Relaxed structures from a DFT study of InMe3 adsorbed on Ge(100)-(2×1), with one Cl on each dimer atom

They can include metastable forms and reference structures, such as a clean host or a free molecule. Learned potentials proposed many of the starting structures, and made any amorphous part.

A slab (C3Cl8Ge56H25In), relaxed in r2SCAN+rVV10 with the first 32 atoms held:
93
Lattice="11.3135 0 0 0 11.3135 0 0 0 32" pbc="T T F"
H 3.676 0.848 5.005
H 9.331 0.846 5
H 4.809 1.98 5.005
H 10.467 1.982 5
H 0.846 3.675 5
H 6.505 3.676 5.005
H 1.982 4.811 5
H 7.637 4.809 5.005
H 3.675 6.503 5
H 9.333 6.505 5.005
H 4.811 7.639 5
H 10.465 7.637 5.005
H 0.848 9.333 5.005
H 6.503 9.331 5
H 1.98 10.465 5.005
H 7.639 10.467 5
Ge 2.828 0 5.937
Ge 8.485 0 5.937
Ge 0 2.828 5.937
Ge 5.657 2.828 5.937
Ge 2.828 5.657 5.937
Ge 8.485 5.657 5.937
Ge 0 8.485 5.937
Ge 5.657 8.485 5.937
Ge 1.414 1.414 7.351
Ge 7.071 1.414 7.351
Ge 4.243 4.243 7.351
Ge 9.899 4.243 7.351
Ge 1.414 7.071 7.351
Ge 7.071 7.071 7.351
Ge 4.243 9.899 7.351
Ge 9.899 9.899 7.351
Ge 11.294 0.019 8.758
Ge 2.809 2.848 8.758
Ge 8.505 2.808 8.757
Ge 0.019 5.637 8.756
Ge 5.638 5.676 8.758
Ge 2.847 8.467 8.757
Ge 8.466 8.505 8.759
Ge 5.676 11.294 8.756
Ge 4.242 1.411 10.092
Ge 7.072 4.242 10.091
Ge 9.903 7.072 10.092
Ge 1.414 9.9 10.095
Ge 9.899 1.415 10.244
Ge 1.411 4.242 10.242
Ge 4.242 7.072 10.241
Ge 7.071 9.903 10.243
Ge 2.828 0 11.47
Ge 5.659 2.824 11.462
Ge 8.49 5.655 11.463
Ge 0.001 8.486 11.469
Ge 8.486 0.002 11.7
Ge 11.312 2.828 11.7
Ge 2.824 5.66 11.692
Ge 5.654 8.491 11.693
Ge 1.478 1.351 13.012
Ge 7.006 1.478 13.014
Ge 4.299 4.175 12.992
Ge 9.837 4.308 13.015
Ge 7.14 7.016 12.992
Ge 1.352 7.137 13.012
Ge 9.963 9.837 13.012
Ge 4.178 9.963 13.013
Ge 6.176 5.138 14.22
Ge 5.134 0.521 14.268
Ge 3.352 2.308 14.263
Ge 7.957 3.357 14.267
Ge 10.795 6.181 14.267
Ge 9.007 7.962 14.263
Ge 2.308 9.006 14.273
Ge 0.523 10.791 14.267
Cl 5.579 5.733 16.221
Cl 5.654 0.006 16.287
Cl 11.304 0.012 16.28
Cl 2.838 2.85 16.28
Cl 8.424 2.887 16.312
Cl 0.007 5.661 16.283
Cl 2.831 8.482 16.29
Cl 8.463 8.479 16.278
H 8.701 5.882 17.929
H 5.411 2.601 17.991
C 8.496 5.513 18.936
C 5.832 2.819 18.974
H 3.931 6.124 18.95
H 5.181 7.387 18.988
H 6.683 2.156 19.134
H 9.17 4.68 19.136
In 6.414 4.909 19.05
C 4.881 6.42 19.396
H 8.709 6.322 19.636
H 5.065 2.602 19.718
H 4.725 6.541 20.471

A slab (C3Cl8Ge56H25In), relaxed in r2SCAN+rVV10 with the first 32 atoms held:
93
Lattice="11.3135 0 0 0 11.3135 0 0 0 32" pbc="T T F"
H 3.676 0.848 5.005
H 9.331 0.846 5
H 4.809 1.98 5.005
H 10.467 1.982 5
H 0.846 3.675 5
H 6.505 3.676 5.005
H 1.982 4.811 5
H 7.637 4.809 5.005
H 3.675 6.503 5
H 9.333 6.505 5.005
H 4.811 7.639 5
H 10.465 7.637 5.005
H 0.848 9.333 5.005
H 6.503 9.331 5
H 1.98 10.465 5.005
H 7.639 10.467 5
Ge 2.828 0 5.937
Ge 8.485 0 5.937
Ge 0 2.828 5.937
Ge 5.657 2.828 5.937
Ge 2.828 5.657 5.937
Ge 8.485 5.657 5.937
Ge 0 8.485 5.937
Ge 5.657 8.485 5.937
Ge 1.414 1.414 7.351
Ge 7.071 1.414 7.351
Ge 4.243 4.243 7.351
Ge 9.899 4.243 7.351
Ge 1.414 7.071 7.351
Ge 7.071 7.071 7.351
Ge 4.243 9.899 7.351
Ge 9.899 9.899 7.351
Ge 11.294 0.019 8.758
Ge 2.809 2.848 8.758
Ge 8.505 2.808 8.757
Ge 0.02 5.637 8.756
Ge 5.637 5.676 8.757
Ge 2.846 8.467 8.758
Ge 8.466 8.505 8.758
Ge 5.676 11.295 8.757
Ge 4.242 1.414 10.095
Ge 7.072 4.242 10.091
Ge 9.903 7.073 10.091
Ge 1.413 9.901 10.095
Ge 9.899 1.413 10.244
Ge 1.412 4.241 10.243
Ge 4.24 7.07 10.241
Ge 7.071 9.901 10.242
Ge 2.828 0.001 11.47
Ge 5.659 2.828 11.466
Ge 8.49 5.656 11.459
Ge -0.001 8.487 11.47
Ge 8.486 -0.001 11.699
Ge -0.001 2.827 11.7
Ge 2.822 5.659 11.696
Ge 5.654 8.487 11.691
Ge 1.475 1.349 13.015
Ge 7.006 1.475 13.011
Ge 4.294 4.173 13.002
Ge 9.834 4.307 13.009
Ge 7.137 7.01 12.992
Ge 1.345 7.133 13.013
Ge 9.959 9.834 13.014
Ge 4.177 9.959 13.009
Ge 6.177 5.134 14.229
Ge 5.136 0.514 14.264
Ge 3.355 2.299 14.264
Ge 7.96 3.351 14.262
Ge 10.784 6.178 14.267
Ge 9 7.96 14.267
Ge 2.305 9.004 14.268
Ge 0.521 10.788 14.267
Cl 5.7 5.774 16.248
Cl 0.004 0.006 16.285
Cl 2.877 2.858 16.285
Cl 8.461 2.861 16.294
Cl 11.311 5.658 16.283
Cl 2.827 8.483 16.288
Cl 8.475 8.475 16.285
Cl 5.655 11.305 16.282
H 2.553 5.758 17.711
H 5.917 2.598 18.02
C 2.652 5.353 18.72
H 1.991 4.491 18.811
C 5.432 2.775 18.982
In 4.737 4.828 19.04
H 4.612 2.064 19.084
H 5.827 7.371 19.069
H 7.137 6.18 19.209
H 2.332 6.124 19.423
C 6.126 6.431 19.534
H 6.168 2.591 19.765
H 6.141 6.578 20.616

A slab (C3Cl8Ge56H25In), relaxed in r2SCAN+rVV10 with the first 32 atoms held:
93
Lattice="11.3135 0 0 0 11.3135 0 0 0 32" pbc="T T F"
H 3.676 0.848 5.005
H 9.331 0.846 5
H 4.809 1.98 5.005
H 10.467 1.982 5
H 0.846 3.675 5
H 6.505 3.676 5.005
H 1.982 4.811 5
H 7.637 4.809 5.005
H 3.675 6.503 5
H 9.333 6.505 5.005
H 4.811 7.639 5
H 10.465 7.637 5.005
H 0.848 9.333 5.005
H 6.503 9.331 5
H 1.98 10.465 5.005
H 7.639 10.467 5
Ge 2.828 0 5.937
Ge 8.485 0 5.937
Ge 0 2.828 5.937
Ge 5.657 2.828 5.937
Ge 2.828 5.657 5.937
Ge 8.485 5.657 5.937
Ge 0 8.485 5.937
Ge 5.657 8.485 5.937
Ge 1.414 1.414 7.351
Ge 7.071 1.414 7.351
Ge 4.243 4.243 7.351
Ge 9.899 4.243 7.351
Ge 1.414 7.071 7.351
Ge 7.071 7.071 7.351
Ge 4.243 9.899 7.351
Ge 9.899 9.899 7.351
Ge 11.302 0.013 8.757
Ge 2.816 2.843 8.755
Ge 8.501 2.814 8.757
Ge 0.017 5.642 8.755
Ge 5.637 5.682 8.76
Ge 2.854 8.466 8.761
Ge 8.456 8.504 8.756
Ge 5.673 11.289 8.758
Ge 4.239 1.401 10.098
Ge 7.072 4.253 10.096
Ge 9.887 7.072 10.089
Ge 1.432 9.904 10.102
Ge 9.895 1.407 10.226
Ge 1.435 4.26 10.225
Ge 7.037 9.87 10.248
Ge 4.26 7.087 10.257
Ge -0.001 8.483 11.446
Ge 5.653 2.831 11.454
Ge 8.467 5.678 11.484
Ge 2.864 11.286 11.504
Ge 0.017 2.837 11.639
Ge 2.849 5.675 11.697
Ge 8.46 11.29 11.653
Ge 5.644 8.477 11.782
Ge 9.87 4.3 12.944
Ge 1.479 1.38 12.954
Ge 6.999 1.447 12.965
Ge 4.321 4.187 13.014
Ge 1.357 7.15 12.997
Ge 9.935 9.832 12.962
Ge 7.144 7.002 13.11
Ge 4.169 9.946 13.149
Ge 3.321 2.335 14.248
Ge 8.055 3.266 14.182
Ge 10.829 6.138 14.233
Ge 0.439 10.878 14.188
Ge 5.128 0.585 14.292
Ge 6.266 5.013 14.268
Ge 9.088 7.947 14.275
Ge 2.162 9.075 14.284
H 4.647 7.536 15.153
H 6.287 8.229 15.436
C 5.254 8.195 15.782
H 4.844 9.202 15.776
Cl 11.219 0.148 16.186
Cl 8.647 2.739 16.179
Cl 0.016 5.556 16.241
Cl 2.756 2.863 16.256
Cl 8.803 8.484 16.34
Cl 5.706 0.339 16.357
Cl 5.892 4.979 16.43
Cl 2.138 8.621 16.394
H 2.902 5.923 17.687
In 5.188 7.433 17.845
C 3.439 6.355 18.531
H 7.674 7.242 18.953
H 7.197 8.943 18.952
H 2.761 7.019 19.071
C 6.847 7.929 19.145
H 3.744 5.556 19.209
H 6.558 7.841 20.191

A slab (C3Cl8Ge56H25In), relaxed in r2SCAN+rVV10 with the first 32 atoms held:
93
Lattice="11.3135 0 0 0 11.3135 0 0 0 32" pbc="T T F"
H 3.676 0.848 5.005
H 9.331 0.846 5
H 4.809 1.98 5.005
H 10.467 1.982 5
H 0.846 3.675 5
H 6.505 3.676 5.005
H 1.982 4.811 5
H 7.637 4.809 5.005
H 3.675 6.503 5
H 9.333 6.505 5.005
H 4.811 7.639 5
H 10.465 7.637 5.005
H 0.848 9.333 5.005
H 6.503 9.331 5
H 1.98 10.465 5.005
H 7.639 10.467 5
Ge 2.828 0 5.937
Ge 8.485 0 5.937
Ge 0 2.828 5.937
Ge 5.657 2.828 5.937
Ge 2.828 5.657 5.937
Ge 8.485 5.657 5.937
Ge 0 8.485 5.937
Ge 5.657 8.485 5.937
Ge 1.414 1.414 7.351
Ge 7.071 1.414 7.351
Ge 4.243 4.243 7.351
Ge 9.899 4.243 7.351
Ge 1.414 7.071 7.351
Ge 7.071 7.071 7.351
Ge 4.243 9.899 7.351
Ge 9.899 9.899 7.351
Ge 11.298 0.015 8.756
Ge 8.499 2.813 8.754
Ge 2.812 2.851 8.759
Ge 0.028 5.639 8.756
Ge 5.632 5.678 8.761
Ge 2.848 8.463 8.761
Ge 8.466 8.501 8.756
Ge 5.67 11.294 8.755
Ge 4.244 1.417 10.097
Ge 7.056 4.236 10.093
Ge 9.906 7.069 10.088
Ge 1.412 9.89 10.101
Ge 9.904 1.42 10.224
Ge 1.451 4.279 10.248
Ge 7.045 9.878 10.233
Ge 4.229 7.064 10.257
Ge 8.481 5.657 11.444
Ge 5.63 2.843 11.483
Ge 0.018 8.458 11.482
Ge 2.831 11.308 11.47
Ge 0.023 2.856 11.646
Ge 8.465 11.305 11.637
Ge 5.642 8.458 11.72
Ge 2.859 5.665 11.776
Ge 9.928 9.842 12.939
Ge 1.492 1.404 12.968
Ge 7.014 1.457 12.952
Ge 9.855 4.301 12.953
Ge 7.113 6.951 13.012
Ge 4.169 9.957 13.044
Ge 4.37 4.21 13.112
Ge 1.356 7.138 13.108
Ge 5.154 0.528 14.241
Ge 7.999 3.312 14.169
Ge 10.731 6.184 14.248
Ge 8.974 7.981 14.203
Ge 0.418 10.903 14.17
Ge 3.366 2.302 14.277
Ge 2.194 9.137 14.268
Ge 6.275 5.095 14.376
Cl 3.25 6.096 15.474
Cl 11.092 0.157 16.149
Cl 8.541 2.708 16.183
Cl 8.454 8.497 16.244
Cl 5.706 0.008 16.267
C 6.292 5.417 16.3
Cl 11.019 5.641 16.316
Cl 2.845 2.613 16.354
H 5.934 6.42 16.496
Cl 2.402 9.234 16.502
H 7.322 5.312 16.642
H 5.661 4.674 16.789
H 5.576 8.476 17.287
In 3.343 7.006 17.794
C 5.163 8.063 18.205
H 1.586 5.097 18.532
H 5.902 7.424 18.686
H 0.86 6.69 18.814
C 1.768 6.098 18.918
H 4.914 8.889 18.875
H 2.051 6.046 19.969

A slab (C3Cl8Ge56H25In), relaxed in r2SCAN+rVV10 with the first 32 atoms held:
93
Lattice="11.3135 0 0 0 11.3135 0 0 0 32" pbc="T T F"
H 3.676 0.848 5.005
H 9.331 0.846 5
H 4.809 1.98 5.005
H 10.467 1.982 5
H 0.846 3.675 5
H 6.505 3.676 5.005
H 1.982 4.811 5
H 7.637 4.809 5.005
H 3.675 6.503 5
H 9.333 6.505 5.005
H 4.811 7.639 5
H 10.465 7.637 5.005
H 0.848 9.333 5.005
H 6.503 9.331 5
H 1.98 10.465 5.005
H 7.639 10.467 5
Ge 2.828 0 5.937
Ge 8.485 0 5.937
Ge 0 2.828 5.937
Ge 5.657 2.828 5.937
Ge 2.828 5.657 5.937
Ge 8.485 5.657 5.937
Ge 0 8.485 5.937
Ge 5.657 8.485 5.937
Ge 1.414 1.414 7.351
Ge 7.071 1.414 7.351
Ge 4.243 4.243 7.351
Ge 9.899 4.243 7.351
Ge 1.414 7.071 7.351
Ge 7.071 7.071 7.351
Ge 4.243 9.899 7.351
Ge 9.899 9.899 7.351
Ge 11.288 0.016 8.756
Ge 2.814 2.844 8.756
Ge 8.502 2.803 8.754
Ge 0.018 5.643 8.756
Ge 5.642 5.676 8.757
Ge 2.846 8.471 8.758
Ge 8.464 8.509 8.76
Ge 5.68 11.291 8.761
Ge 4.245 1.408 10.097
Ge 7.074 4.234 10.091
Ge 9.894 7.073 10.094
Ge 1.406 9.902 10.097
Ge 9.874 1.389 10.241
Ge 1.417 4.245 10.229
Ge 4.273 7.103 10.234
Ge 7.067 9.895 10.258
Ge 5.666 2.815 11.473
Ge 8.473 5.665 11.459
Ge 11.297 8.494 11.478
Ge 2.839 11.298 11.469
Ge 11.292 2.815 11.649
Ge 2.86 5.674 11.643
Ge 5.681 8.493 11.744
Ge 8.464 11.298 11.742
Ge 1.452 1.359 12.95
Ge 4.345 4.237 12.961
Ge 9.829 4.279 12.952
Ge 1.391 7.134 12.957
Ge 6.998 1.485 13.073
Ge 7.138 6.973 13.063
Ge 9.949 9.819 13.076
Ge 4.193 9.98 13.068
Ge 3.274 2.421 14.163
Ge 7.933 3.42 14.242
Ge 10.884 6.093 14.179
Ge 0.544 10.807 14.245
Ge 5.023 0.635 14.276
Ge 6.138 5.159 14.346
Ge 9.095 7.84 14.274
Ge 2.293 9.005 14.253
Cl 6.089 8.911 15.211
Cl 2.723 3.027 16.166
Cl 0.151 5.496 16.169
C 5.662 5.516 16.204
H 4.825 6.212 16.22
Cl 0.147 0.067 16.288
Cl 8.505 2.995 16.293
Cl 2.654 8.47 16.319
Cl 5.178 0.548 16.487
Cl 9.011 7.985 16.491
H 8.549 0.082 16.701
H 5.383 4.576 16.68
H 6.523 5.954 16.707
In 6.746 9.587 17.541
C 8.249 11.083 17.699
H 4.845 7.743 18.082
H 7.856 0.632 18.236
H 9.116 10.68 18.22
C 5.51 8.308 18.729
H 6.134 7.624 19.303
H 4.919 8.91 19.419

A slab (C3Cl8Ge56H25In), relaxed in r2SCAN+rVV10 with the first 32 atoms held:
93
Lattice="11.3135 0 0 0 11.3135 0 0 0 32" pbc="T T F"
H 3.676 0.848 5.005
H 9.331 0.846 5
H 4.809 1.98 5.005
H 10.467 1.982 5
H 0.846 3.675 5
H 6.505 3.676 5.005
H 1.982 4.811 5
H 7.637 4.809 5.005
H 3.675 6.503 5
H 9.333 6.505 5.005
H 4.811 7.639 5
H 10.465 7.637 5.005
H 0.848 9.333 5.005
H 6.503 9.331 5
H 1.98 10.465 5.005
H 7.639 10.467 5
Ge 2.828 0 5.937
Ge 8.485 0 5.937
Ge 0 2.828 5.937
Ge 5.657 2.828 5.937
Ge 2.828 5.657 5.937
Ge 8.485 5.657 5.937
Ge 0 8.485 5.937
Ge 5.657 8.485 5.937
Ge 1.414 1.414 7.351
Ge 7.071 1.414 7.351
Ge 4.243 4.243 7.351
Ge 9.899 4.243 7.351
Ge 1.414 7.071 7.351
Ge 7.071 7.071 7.351
Ge 4.243 9.899 7.351
Ge 9.899 9.899 7.351
Ge 11.306 0.012 8.755
Ge 2.814 2.836 8.758
Ge 8.503 2.812 8.755
Ge 0.017 5.639 8.758
Ge 5.634 5.689 8.751
Ge 2.853 8.468 8.761
Ge 8.452 8.509 8.753
Ge 5.672 11.291 8.763
Ge 4.237 1.399 10.111
Ge 7.073 4.264 10.077
Ge 9.878 7.072 10.079
Ge 1.436 9.908 10.106
Ge 9.9 1.402 10.223
Ge 1.426 4.242 10.23
Ge 4.263 7.093 10.252
Ge 7.046 9.88 10.258
Ge 5.656 2.852 11.436
Ge 11.297 8.489 11.43
Ge 8.455 5.688 11.47
Ge 2.874 11.271 11.53
Ge 0.002 2.818 11.658
Ge 2.857 5.657 11.671
Ge 8.48 11.298 11.671
Ge 5.668 8.471 11.778
Ge 7.03 1.505 12.947
Ge 9.831 4.293 12.928
Ge 1.348 7.127 12.933
Ge 1.467 1.35 12.984
Ge 4.357 4.221 13.001
Ge 9.943 9.817 12.992
Ge 7.121 6.969 13.112
Ge 4.201 9.912 13.182
Ge 5.14 0.624 14.207
Ge 3.325 2.365 14.205
Ge 7.97 3.378 14.209
Ge 10.827 6.119 14.185
Ge 0.479 10.811 14.235
Ge 9.073 7.912 14.267
Ge 2.2 8.979 14.27
Ge 6.171 5.11 14.39
Cl 5.54 8.583 15.587
Cl 8.639 2.886 16.215
Cl 0.013 5.451 16.174
Cl 11.261 0.063 16.25
Cl 5.947 0.679 16.297
Cl 2.86 2.87 16.261
C 5.755 5.304 16.289
Cl 2.221 8.202 16.296
H 4.826 5.858 16.401
Cl 8.919 8.377 16.371
H 5.661 4.304 16.713
H 6.572 5.843 16.767
H 2.828 11.034 17.124
In 5.161 9.788 17.75
C 3.271 10.736 18.072
H 7.713 9.864 18.615
H 2.577 10.084 18.597
H 3.463 0.315 18.67
H 7.103 8.211 18.791
C 6.863 9.263 18.937
H 6.66 9.454 19.99

The free adsorbate (C3H9In), relaxed in r2SCAN+rVV10:
13
C3H9In
In 0.013 -0.011 -0.006
C -0.562 -2.099 -0.125
H -1.282 -2.338 0.659
H 0.297 -2.762 -0.034
H -1.047 -2.293 -1.084
C -1.518 1.501 0.276
H -2.468 1.191 -0.158
H -1.22 2.456 -0.155
H -1.673 1.65 1.347
C 2.092 0.588 -0.153
H 2.317 1.367 0.576
H 2.767 -0.252 0.003
H 2.284 1.001 -1.146
